Relaxed structures: P63mc CdSe(10-10) on P42/mnm SnO2(110)

3 cells of CdSe(10-10) on 4 of SnO2(110), with [0001] along [1-10]; the film is strained by −1.3% and −4.7% in the plane and +3.3% along its normal. The learned potential PET-MAD placed the film on the substrate, for up to three pairs of terminations. DFT then relaxed up to 6 Å on each side of the interface, with the rest of the substrate held and the rest of the film rigid, and the same atoms of each slab alone.

The strained slab of P63mc CdSe(10-10) alone (36 Cd and 36 Se atoms), relaxed in r2SCAN+rVV10:
72
Lattice="0 6.7203 0 -12.8193 0 0 0 0 34.56" pbc="T T F"
Se -9.748 6.508 6.687
Se -5.473 6.511 6.689
Se -1.201 6.509 6.686
Cd -9.745 2.125 7.608
Cd -5.471 2.127 7.605
Cd -1.198 2.125 7.605
Cd -11.884 6.008 8.125
Cd -7.609 6.011 8.125
Cd -3.336 6.008 8.125
Se -11.883 3.347 8.383
Se -7.609 3.349 8.383
Se -3.336 3.346 8.381
Se -11.885 6.665 10.737
Se -7.612 6.666 10.738
Se -3.339 6.665 10.737
Cd -11.882 2.556 10.902
Cd -7.609 2.558 10.901
Cd -3.336 2.557 10.901
Cd -9.748 5.992 12.126
Cd -5.475 5.992 12.126
Cd -1.202 5.992 12.126
Se -9.747 3.371 12.161
Se -5.474 3.371 12.161
Se -1.201 3.371 12.161
Se -9.748 0.011 14.658
Se -5.475 0.011 14.658
Se -1.202 0.011 14.658
Cd -9.747 2.632 14.694
Cd -5.474 2.632 14.694
Cd -1.2 2.632 14.694
Se -11.883 3.371 16.032
Se -7.61 3.371 16.032
Se -3.337 3.371 16.032
Cd -11.885 5.992 15.997
Cd -7.612 5.992 15.997
Cd -3.338 5.992 15.997
Se -11.885 0.011 18.529
Se -7.612 0.011 18.529
Se -3.339 0.011 18.529
Cd -11.883 2.632 18.564
Cd -7.61 2.632 18.564
Cd -3.337 2.632 18.564
Se -9.747 3.371 19.903
Se -5.474 3.371 19.903
Se -1.201 3.371 19.903
Cd -9.748 5.992 19.867
Cd -5.475 5.992 19.867
Cd -1.202 5.992 19.867
Se -9.748 0.011 22.399
Se -5.475 0.011 22.399
Se -1.202 0.011 22.399
Cd -9.747 2.632 22.435
Cd -5.474 2.632 22.435
Cd -1.2 2.632 22.435
Cd -11.883 5.919 23.661
Cd -7.61 5.919 23.661
Cd -3.337 5.919 23.661
Se -11.884 3.306 23.824
Se -7.611 3.306 23.824
Se -3.338 3.306 23.824
Se -11.883 6.708 26.182
Se -7.61 6.708 26.182
Se -3.337 6.708 26.182
Cd -11.884 2.651 26.435
Cd -7.611 2.651 26.435
Cd -3.337 2.651 26.435
Cd -9.746 5.487 26.956
Cd -5.473 5.487 26.956
Cd -1.2 5.487 26.956
Se -9.748 3.15 27.874
Se -5.475 3.15 27.874
Se -1.202 3.15 27.874
